Relaxed structures from a DFT study of a free-standing 3.07 nm thick (111) film of Al3Sc (Pm-3m); 13 atomic layers, with 3.5 H atoms/nm² adsorbed in an ordered layer on the top face

They can include metastable forms, forms that only their symmetry keeps from distorting, and reference structures, such as a clean host or a free molecule. Many lattices were held, and may come from another functional.

A film (39 Al, 1 H and 13 Sc atoms), relaxed in PBEsol:
53
Lattice="5.7793 0 0 2.8897 5.005 0 0 0 43.3" pbc="T T F"
Al 2.891 0.028 7.355
Al 1.466 2.496 7.351
Al 4.317 2.496 7.355
Sc 5.78 0.005 7.529
Al 1.471 0.857 9.799
Al 4.309 0.855 9.8
Al 2.889 3.312 9.799
Sc 5.779 3.344 9.883
Sc 2.885 1.675 12.21
Al 5.775 1.675 12.201
Al 4.328 4.179 12.199
Al 7.221 4.178 12.201
Al 2.883 0.006 14.562
Sc 5.773 0.009 14.575
Al 4.33 2.513 14.562
Al 7.215 2.513 14.562
Al 1.436 0.844 16.925
Al 4.327 0.845 16.924
Al 2.882 3.346 16.924
Sc 5.771 3.347 16.935
Sc 2.884 1.68 19.293
Al 5.772 1.68 19.289
Al 4.328 4.181 19.289
Al 7.217 4.182 19.289
Sc 5.776 0.011 21.649
Al 2.886 0.012 21.651
Al 4.332 2.514 21.651
Al 7.222 2.514 21.651
Al 1.446 0.844 24.012
Al 4.334 0.844 24.011
Al 2.891 3.346 24.012
Sc 5.781 3.346 24.009
Sc 2.895 1.676 26.368
Al 5.785 1.678 26.372
Al 4.343 4.176 26.372
Al 7.227 4.177 26.371
Sc 0.008 0.003 28.715
Al 2.897 0.004 28.735
Al 1.453 2.505 28.736
Al 4.342 2.506 28.736
Al 1.442 0.825 31.096
Al 4.362 0.826 31.096
Sc 5.792 3.337 31.092
Al 2.903 3.354 31.096
Sc 2.904 1.666 33.384
Al 5.794 1.689 33.529
Al 4.371 4.156 33.53
Al 7.219 4.157 33.53
H 2.905 1.663 35.244
Sc 2.907 5.001 35.852
Al 4.368 2.508 36.019
Al 7.223 2.508 36.02
Al 5.797 4.979 36.017

A film (39 Al, 1 H and 13 Sc atoms), relaxed in PBEsol:
53
Lattice="5.7793 0 0 2.8897 5.005 0 0 0 43.3" pbc="T T F"
Al 2.897 0.03 7.389
Al 1.473 2.498 7.392
Al 4.323 2.499 7.389
Sc 0.009 0.007 7.569
Al 1.481 0.856 9.838
Al 4.319 0.856 9.838
Al 2.9 3.314 9.838
Sc 5.79 3.343 9.92
Sc 2.904 1.675 12.245
Al 5.793 1.673 12.237
Al 4.347 4.178 12.237
Al 7.239 4.178 12.237
Sc 0.017 0.006 14.608
Al 2.908 0.003 14.594
Al 1.46 2.51 14.593
Al 4.354 2.509 14.594
Al 1.467 0.839 16.952
Al 4.357 0.839 16.953
Al 2.912 3.341 16.952
Sc 5.802 3.341 16.964
Sc 2.918 1.671 19.314
Al 5.807 1.672 19.313
Al 4.362 4.173 19.313
Al 7.251 4.173 19.313
Al 1.479 2.502 21.669
Al 4.369 2.502 21.669
Sc 2.924 5.004 21.67
Al 5.813 5.004 21.669
Al 1.483 0.83 24.025
Al 4.372 0.829 24.024
Al 2.927 3.331 24.025
Sc 5.817 3.332 24.026
Sc 2.931 1.657 26.375
Al 5.821 1.656 26.386
Al 4.378 4.158 26.388
Al 7.266 4.159 26.385
Al 1.487 2.482 28.738
Al 4.375 2.478 28.744
Sc 2.931 4.985 28.734
Al 5.824 4.988 28.744
Al 1.496 0.803 31.089
Al 4.385 0.798 31.1
Al 2.935 3.297 31.089
Sc 5.827 3.302 31.102
Sc 2.944 1.621 33.404
Al 4.365 4.136 33.441
Al 5.831 1.656 33.514
Al 7.246 4.106 33.514
Sc 2.934 4.958 35.8
Al 1.538 2.425 35.924
Al 4.424 2.502 35.893
Al 5.807 4.892 35.898
H 4.286 0.845 36.788

A film (39 Al, 1 H and 13 Sc atoms), relaxed in r2SCAN:
53
Lattice="5.7793 0 0 2.8897 5.0051 0 0 0 43.3" pbc="T T F"
Al 2.846 0.027 7.358
Al 4.267 2.487 7.361
Al 7.205 2.487 7.361
Sc 8.626 5.003 7.522
Al 1.428 0.846 9.805
Al 4.265 0.846 9.805
Al 2.846 3.304 9.805
Sc 5.736 3.333 9.878
Sc 2.846 1.664 12.212
Al 5.736 1.661 12.209
Al 4.289 4.168 12.209
Al 7.183 4.168 12.209
Al 4.294 2.499 14.573
Al 7.178 2.499 14.573
Al 5.736 4.996 14.572
Sc 8.626 4.999 14.585
Al 1.402 0.827 16.939
Al 4.291 0.827 16.939
Al 2.846 3.33 16.939
Sc 5.736 3.33 16.945
Sc 2.846 1.66 19.304
Al 5.736 1.661 19.305
Al 4.292 4.162 19.305
Al 7.18 4.162 19.305
Al 4.291 2.492 21.667
Al 7.181 2.492 21.667
Al 5.736 4.994 21.667
Sc 8.626 4.995 21.667
Al 1.403 0.822 24.027
Al 4.289 0.822 24.027
Al 2.846 3.323 24.027
Sc 5.736 3.323 24.031
Sc 2.846 1.654 26.387
Al 5.736 1.656 26.397
Al 4.291 4.156 26.394
Al 7.181 4.156 26.394
Al 4.287 2.486 28.76
Al 7.185 2.486 28.76
Al 5.736 4.99 28.753
Sc 8.626 4.988 28.752
Al 1.408 0.826 31.11
Al 4.285 0.826 31.11
Al 2.846 3.327 31.121
Sc 5.736 3.327 31.136
Sc 2.846 1.665 33.439
Al 5.736 1.636 33.479
Al 4.322 4.147 33.554
Al 7.15 4.147 33.554
Sc 8.626 4.996 35.849
Al 4.354 2.508 35.937
Al 7.117 2.508 35.937
Al 2.846 0.039 35.959
H 2.846 3.2 36.809

A film (39 Al, 1 H and 13 Sc atoms), relaxed in PBEsol:
53
Lattice="5.7793 0 0 2.8897 5.0051 0 0 0 43.3" pbc="T T F"
Al 2.889 0.027 7.356
Al 1.464 2.496 7.356
Al 4.315 2.496 7.356
Sc 5.779 0.005 7.535
Al 1.47 0.856 9.804
Al 4.307 0.854 9.805
Al 2.887 3.311 9.804
Sc 5.777 3.342 9.888
Sc 2.886 1.675 12.214
Al 5.775 1.673 12.205
Al 4.329 4.178 12.205
Al 7.222 4.179 12.205
Al 2.884 0.005 14.565
Sc 5.774 0.008 14.579
Al 4.331 2.512 14.565
Al 7.216 2.511 14.565
Al 1.439 0.843 16.927
Al 4.328 0.843 16.926
Al 2.883 3.344 16.927
Sc 5.773 3.345 16.938
Sc 2.883 1.676 19.293
Al 5.772 1.676 19.289
Al 4.329 4.179 19.289
Al 7.218 4.18 19.289
Al 2.884 0.005 21.649
Sc 5.774 0.007 21.648
Al 4.331 2.511 21.649
Al 7.22 2.51 21.649
Al 1.444 0.842 24.005
Al 4.332 0.84 24.005
Al 2.886 3.34 24.005
Sc 5.777 3.343 24.004
Sc 2.889 1.673 26.361
Al 5.777 1.671 26.364
Al 4.334 4.176 26.363
Al 7.225 4.178 26.364
Al 2.888 0.005 28.722
Sc 5.78 0.004 28.714
Al 1.451 2.503 28.726
Al 4.333 2.508 28.722
Al 1.444 0.84 31.085
Al 4.323 0.845 31.078
Al 2.888 3.341 31.085
Sc 5.776 3.343 31.064
Sc 2.873 1.682 33.429
Al 5.777 1.68 33.44
Al 7.217 4.173 33.44
Al 4.382 4.148 33.462
Sc 2.933 4.985 35.737
Al 2.958 0.025 35.901
Al 4.351 2.437 35.901
Al 7.18 2.533 35.87
H 4.457 4.105 36.757

A film (39 Al, 1 H and 13 Sc atoms), relaxed in r2SCAN:
53
Lattice="5.7793 0 0 2.8897 5.0051 0 0 0 43.3" pbc="T T F"
Al 2.886 0.035 7.333
Al 1.465 2.495 7.332
Al 4.306 2.495 7.333
Sc 5.775 0.007 7.492
Al 1.468 0.855 9.776
Al 4.305 0.856 9.776
Al 2.886 3.313 9.776
Sc 5.776 3.343 9.849
Sc 2.887 1.674 12.183
Al 5.777 1.671 12.18
Al 4.33 4.178 12.18
Al 7.224 4.178 12.18
Al 2.888 0.002 14.544
Al 4.336 2.509 14.544
Al 7.22 2.509 14.544
Sc 5.778 0.005 14.556
Al 1.444 0.839 16.911
Al 4.334 0.839 16.911
Al 2.889 3.341 16.911
Sc 5.778 3.342 16.917
Sc 2.89 1.673 19.278
Al 5.779 1.674 19.278
Al 4.335 4.175 19.278
Al 7.223 4.175 19.278
Al 2.889 0.005 21.643
Sc 5.779 0.005 21.641
Al 4.334 2.507 21.643
Al 7.223 2.508 21.642
Al 1.444 0.84 24.005
Al 4.332 0.84 24.005
Al 2.888 3.341 24.005
Sc 5.778 3.342 24.006
Sc 2.887 1.675 26.373
Al 5.776 1.675 26.373
Al 4.331 4.177 26.371
Al 7.22 4.177 26.373
Al 2.885 0.01 28.738
Sc 5.776 0.006 28.732
Al 1.447 2.505 28.743
Al 4.327 2.508 28.738
Al 1.438 0.842 31.109
Al 4.318 0.848 31.104
Al 2.884 3.345 31.109
Sc 5.772 3.346 31.095
Sc 2.868 1.685 33.472
Al 5.772 1.689 33.476
Al 4.376 4.151 33.495
Al 7.207 4.173 33.476
Sc 2.927 4.988 35.784
Al 2.956 0.02 35.946
Al 4.354 2.442 35.946
Al 7.175 2.535 35.916
H 4.469 4.098 36.784
